Relaxed point defects in Pb2ZrTiO6 (P4mm)

Each is one defect in a periodic cell, named by the atoms that it adds and removes. Nearby atoms may have rearranged, and its site needn't be the most stable one. Unless it was free, the lattice is the bulk crystal's, which may come from another functional.

One interstitial S atom (O48Pb16STi8Zr8), relaxed in r2SCAN with the lattice free:
81
Lattice="11.307 0.0104 -0.0088 0.0105 11.312 0.0165 5.6406 -5.6372 8.7329" pbc="T T T"
Pb 5.758 2.954 0.029
Pb 5.715 8.571 0.02
Pb 8.465 11.292 0.041
Pb 8.471 5.716 0.057
Pb 11.246 8.517 0.059
O 7.09 7.17 1.548
O 7.11 9.905 1.549
O 4.005 1.352 1.602
O 9.711 1.401 1.56
O 7.013 1.542 1.58
O 9.901 4.154 1.6
O 7.207 4.303 1.572
O 1.659 4.364 1.643
O 4.13 7.086 1.608
O 9.821 7.111 1.584
O 1.4 7.237 1.563
O 4.225 9.799 1.558
O 9.846 9.846 1.554
O 1.475 9.921 1.628
O 1.257 1.637 1.771
O 4.395 4.033 1.824
Zr 5.585 0.068 1.924
Zr 11.367 5.619 1.877
Zr 11.312 0.058 1.968
Ti 8.462 2.847 1.994
Zr 5.609 5.663 1.974
Ti 2.816 8.519 2.022
Ti 8.464 8.505 1.978
Ti 2.809 2.857 2.074
O 8.451 2.843 3.738
O 8.421 8.543 3.737
O 11.504 5.525 3.842
O 2.82 8.514 3.763
O 5.537 0.085 3.882
O 11.275 0.057 3.93
O 2.781 2.862 3.862
O 5.647 5.689 3.939
Pb 8.436 5.525 4.239
Pb 5.549 -2.78 4.345
Pb 8.442 0.106 4.337
Pb 11.448 8.53 4.26
Pb 14.143 0.081 4.416
Pb 5.555 2.866 4.397
Pb 11.383 2.851 4.353
Pb 14.051 5.61 4.354
O 9.909 7.057 5.331
O 7.063 -1.41 5.691
Ti 8.533 -2.881 5.825
O 9.835 -1.455 5.773
O 7.11 7.143 5.814
O 4.158 -1.425 5.933
O 12.733 -1.435 5.918
O 7.091 1.491 5.924
O 7.098 4.234 5.918
O 9.809 4.236 5.87
O 12.736 7.16 5.905
O 4.167 1.478 5.97
O 9.788 1.459 5.952
O 12.731 1.489 5.986
O 4.185 4.22 5.985
O 12.743 4.235 5.97
O 4.202 7.183 5.974
Zr 11.262 5.703 6.234
Ti 14.096 -2.796 6.326
Zr 5.662 0.001 6.29
Zr 11.265 0.015 6.281
Ti 8.458 2.873 6.298
Zr 5.641 5.702 6.281
Ti 14.115 2.86 6.365
O 9.246 -3.599 7.47
O 14.069 -2.796 8.079
O 8.471 2.897 8.059
O 14.11 2.87 8.12
O 11.202 5.635 8.224
S 8.269 -2.515 8.253
O 5.706 0.014 8.271
O 11.214 -0.049 8.28
O 5.64 5.787 8.282
Pb 8.475 0.347 8.643
Pb 16.747 -2.947 8.679
Pb 8.523 5.539 8.723

One interstitial C atom (CO48Pb16Ti8Zr8), relaxed in r2SCAN with the lattice free:
81
Lattice="11.3439 0.0278 0.0064 0.0278 11.3432 0.0049 -5.654 5.6607 8.6358" pbc="T T T"
O 4.276 4.271 1.16
O 1.394 1.392 1.404
O 9.839 1.439 1.504
O 4.21 1.476 1.483
O 7.118 1.46 1.504
O 1.48 4.208 1.485
O 7.115 4.174 1.536
O 1.46 7.117 1.503
O 4.174 7.109 1.538
O 9.873 7.142 1.546
O 1.441 9.836 1.503
O 7.145 9.87 1.547
O 9.873 9.87 1.506
Ti 2.853 2.85 1.633
O 9.907 4.172 1.587
O 7.143 7.141 1.587
O 4.173 9.905 1.588
Ti 8.515 2.855 1.893
Zr -0.004 5.643 1.865
Zr 5.664 5.661 1.853
Ti 2.858 8.511 1.892
Ti 8.523 8.519 1.948
Zr 0.011 11.323 1.872
Zr 5.674 11.336 1.871
O 3.516 3.51 3.364
O 8.445 2.807 3.658
O 2.808 8.442 3.658
O 8.544 8.54 3.703
C 2.687 2.683 3.778
O 5.642 5.639 3.844
O 0.017 5.711 3.852
O -0.002 11.313 3.858
O 5.739 11.36 3.858
Pb 6.008 2.808 4.234
Pb 2.813 6.004 4.234
Pb -2.822 5.695 4.322
Pb -0.052 8.483 4.334
Pb 5.73 8.517 4.327
Pb 8.518 11.288 4.341
Pb 2.81 11.303 4.352
Pb -0.006 14.118 4.351
O -1.48 4.19 5.83
O 7.153 4.201 5.836
O 4.203 7.147 5.834
O 7.13 7.128 5.832
O 4.223 9.859 5.834
O 1.407 4.145 5.86
O -1.481 7.107 5.86
O 1.467 7.142 5.883
O -1.476 9.836 5.918
O 1.484 9.86 5.861
O 7.139 9.86 5.865
O 1.433 12.75 5.878
O 4.172 12.743 5.869
O -1.455 12.794 5.86
O 7.172 12.809 5.889
O 4.178 4.17 5.972
Zr 0.02 5.633 6.202
Zr 5.619 5.615 6.165
Zr 0.013 11.324 6.217
Zr 5.665 11.359 6.208
Ti 2.866 14.177 6.216
Ti -2.856 8.456 6.29
Ti 2.855 8.528 6.287
Ti -2.784 14.166 6.288
O -2.907 8.407 8.044
O 2.871 8.5 8.025
O 2.736 14.053 8.026
O -2.813 14.183 8.026
O 5.641 5.64 8.14
O 0.014 5.608 8.172
O 5.64 11.353 8.177
O 0.149 11.463 8.17
Pb 0.097 8.498 8.587
Pb 5.646 8.462 8.612
Pb -2.812 11.409 8.587
Pb 2.844 11.502 8.58
Pb 0.199 14.154 8.576
Pb 5.69 14.186 8.634
Pb -2.847 16.954 8.612
Pb 2.877 17 8.633
